Relaxed surfaces of N5Sc6 (C2/m)

Miller indices refer to the conventional cell with roughly a = 5.5 Å, b = 9.6 Å, c = 5.5 Å, beta = 109.5°. A slab's termination, or an adsorbate's site, needn't be the most stable one. Unless it was free, the lattice is the bulk crystal's, which may come from another functional.

A (131) slab (20 N and 24 Sc atoms), relaxed in r2SCAN:
44
Lattice="7.1337 0 0 2.8648 8.5821 0 0 0 21.8251" pbc="T T F"
Sc 5.677 2.845 7.478
Sc 7.154 0.121 7.601
N 5.005 0.721 7.562
Sc 2.887 1.448 7.62
N 7.822 2.154 7.585
N 3.586 3.573 7.565
Sc 8.496 4.178 7.607
N 6.423 4.988 7.562
Sc 4.378 5.645 7.6
Sc 7.043 7.2 7.563
N 5.012 7.86 7.564
Sc 4.974 7.855 9.711
N 7.129 0.009 9.761
Sc 4.953 0.626 9.785
N 2.861 1.433 9.778
Sc 0.787 2.103 9.823
Sc 3.501 3.612 9.771
N 8.555 4.281 9.769
Sc 6.46 5.097 9.798
N 4.291 5.708 9.762
Sc 2.171 6.444 9.844
N 7.136 7.152 9.758
Sc 7.061 0.04 12.002
N 4.986 0.71 12.047
Sc 2.894 1.518 12.04
Sc 8.541 4.281 11.981
Sc 4.252 5.628 12.027
N 0.718 2.134 12.064
Sc 5.738 2.87 12.114
N 3.577 3.573 12.067
N 6.421 5.017 12.063
N 2.157 6.444 12.056
Sc 7.211 7.113 12.054
Sc 4.96 0.695 14.205
Sc 0.693 2.022 14.224
Sc 6.334 5.08 14.225
Sc 2.216 6.547 14.218
N 2.89 8.571 14.24
N 2.842 1.422 14.263
N 5.701 2.865 14.261
Sc 3.669 3.525 14.262
N 4.289 5.738 14.263
N 7.126 7.153 14.26
Sc 5.035 7.88 14.347

A (131) slab with O added as an adsorbate (20 N, 1 O and 24 Sc atoms), relaxed in r2SCAN with the first 22 atoms held:
45
Lattice="7.1337 0 0 2.8648 8.5821 0 0 0 21.8251" pbc="T T F"
Sc 5.677 2.845 6.228
N 5.005 0.721 6.312
N 7.822 2.154 6.335
N 3.586 3.573 6.315
N 6.423 4.988 6.312
Sc 4.378 5.645 6.35
Sc 7.043 7.2 6.313
N 5.012 7.86 6.314
Sc 7.154 0.121 6.351
Sc 2.887 1.448 6.37
Sc 8.496 4.178 6.357
N 7.129 0.009 8.511
Sc 4.953 0.626 8.535
N 2.861 1.433 8.528
Sc 3.501 3.612 8.521
N 8.555 4.281 8.519
Sc 6.46 5.097 8.548
N 4.291 5.708 8.512
N 7.136 7.152 8.508
Sc 4.974 7.855 8.461
Sc 0.787 2.103 8.573
Sc 2.171 6.444 8.594
Sc 7.063 0.039 10.767
N 4.987 0.71 10.799
Sc 2.896 1.503 10.782
N 0.719 2.135 10.812
N 3.573 3.575 10.812
Sc 8.546 4.282 10.754
N 6.425 5.015 10.809
Sc 4.267 5.64 10.769
N 2.155 6.441 10.802
Sc 7.203 7.124 10.796
Sc 5.722 2.866 10.856
Sc 0.714 2.085 12.945
Sc 6.391 5.041 12.946
Sc 2.189 6.483 12.938
Sc 4.972 0.701 12.966
N 2.843 1.427 13.008
N 5.709 2.873 12.997
Sc 3.603 3.564 12.972
O 1.447 4.29 12.997
N 4.287 5.729 13.005
N 7.13 7.146 13.007
N 2.889 8.571 12.995
Sc 5.011 7.868 13.103

A (10-1) slab (20 N and 24 Sc atoms), relaxed in r2SCAN:
44
Lattice="6.3789 0 0 0 9.5707 0 0 0 21.8934" pbc="T T F"
Sc 3.175 0 7.497
N 1.611 1.595 7.588
N 4.773 1.592 7.603
Sc 3.243 3.094 7.632
Sc 6.312 3.107 7.596
N 4.801 4.785 7.575
Sc 3.243 6.477 7.632
Sc 6.312 6.464 7.596
N 1.611 7.976 7.588
N 4.773 7.979 7.603
Sc 0.009 0 7.678
Sc 4.786 4.785 9.706
N 0.002 0 9.818
Sc 1.551 1.655 9.803
N 3.191 3.179 9.792
N 6.376 3.184 9.79
N 3.191 6.392 9.792
N 6.376 6.387 9.79
Sc 1.551 7.916 9.803
Sc 4.827 1.648 9.855
Sc 1.592 4.785 9.893
Sc 4.827 7.922 9.855
Sc 0.004 0 12.001
Sc 3.148 3.137 12.038
Sc 3.148 6.434 12.038
N 1.599 1.601 12.103
N 4.784 1.607 12.101
Sc 0.045 3.131 12.091
N 1.594 4.785 12.075
Sc 0.045 6.44 12.091
N 1.599 7.969 12.103
N 4.784 7.964 12.101
Sc 3.189 0 12.187
Sc 1.587 4.785 14.216
N 3.174 0 14.318
Sc 1.663 1.678 14.298
Sc 4.732 1.691 14.262
N 3.202 3.193 14.291
N 6.364 3.191 14.306
N 3.202 6.377 14.291
N 6.364 6.38 14.306
Sc 1.663 7.892 14.298
Sc 4.732 7.879 14.262
Sc 4.8 4.785 14.397

A (10-1) slab with O added as an adsorbate (20 N, 1 O and 24 Sc atoms), relaxed in r2SCAN with the first 22 atoms held:
45
Lattice="6.3789 0 0 0 9.5707 0 0 0 21.8934" pbc="T T F"
Sc 3.175 0 6.247
N 1.611 1.595 6.338
Sc 6.312 3.107 6.346
N 4.801 4.785 6.325
Sc 6.312 6.464 6.346
N 1.611 7.976 6.338
Sc 0.009 0 6.428
N 4.773 1.592 6.353
Sc 3.243 3.094 6.382
Sc 3.243 6.477 6.382
N 4.773 7.979 6.353
N 3.191 3.179 8.542
N 6.376 3.184 8.54
Sc 4.786 4.785 8.456
N 3.191 6.392 8.542
N 6.376 6.387 8.54
N 0.002 0 8.568
Sc 4.827 1.648 8.605
Sc 1.551 1.655 8.553
Sc 1.592 4.785 8.643
Sc 1.551 7.916 8.553
Sc 4.827 7.922 8.605
Sc 0.001 0 10.776
N 1.595 1.599 10.846
N 4.786 1.604 10.843
Sc 0.042 3.144 10.831
Sc 3.149 3.134 10.799
N 1.595 4.785 10.825
Sc 0.042 6.427 10.831
Sc 3.148 6.437 10.799
N 1.595 7.972 10.846
N 4.785 7.967 10.843
Sc 3.188 0 10.897
O 0.01 0.001 13.038
N 3.178 0.001 13.039
Sc 1.619 1.626 13.007
Sc 4.765 1.642 12.98
N 3.203 3.189 13.036
N 6.366 3.18 13.042
Sc 1.601 4.785 12.972
N 3.203 6.382 13.036
N 6.366 6.39 13.042
Sc 1.619 7.944 13.008
Sc 4.765 7.928 12.98
Sc 4.783 4.785 13.144
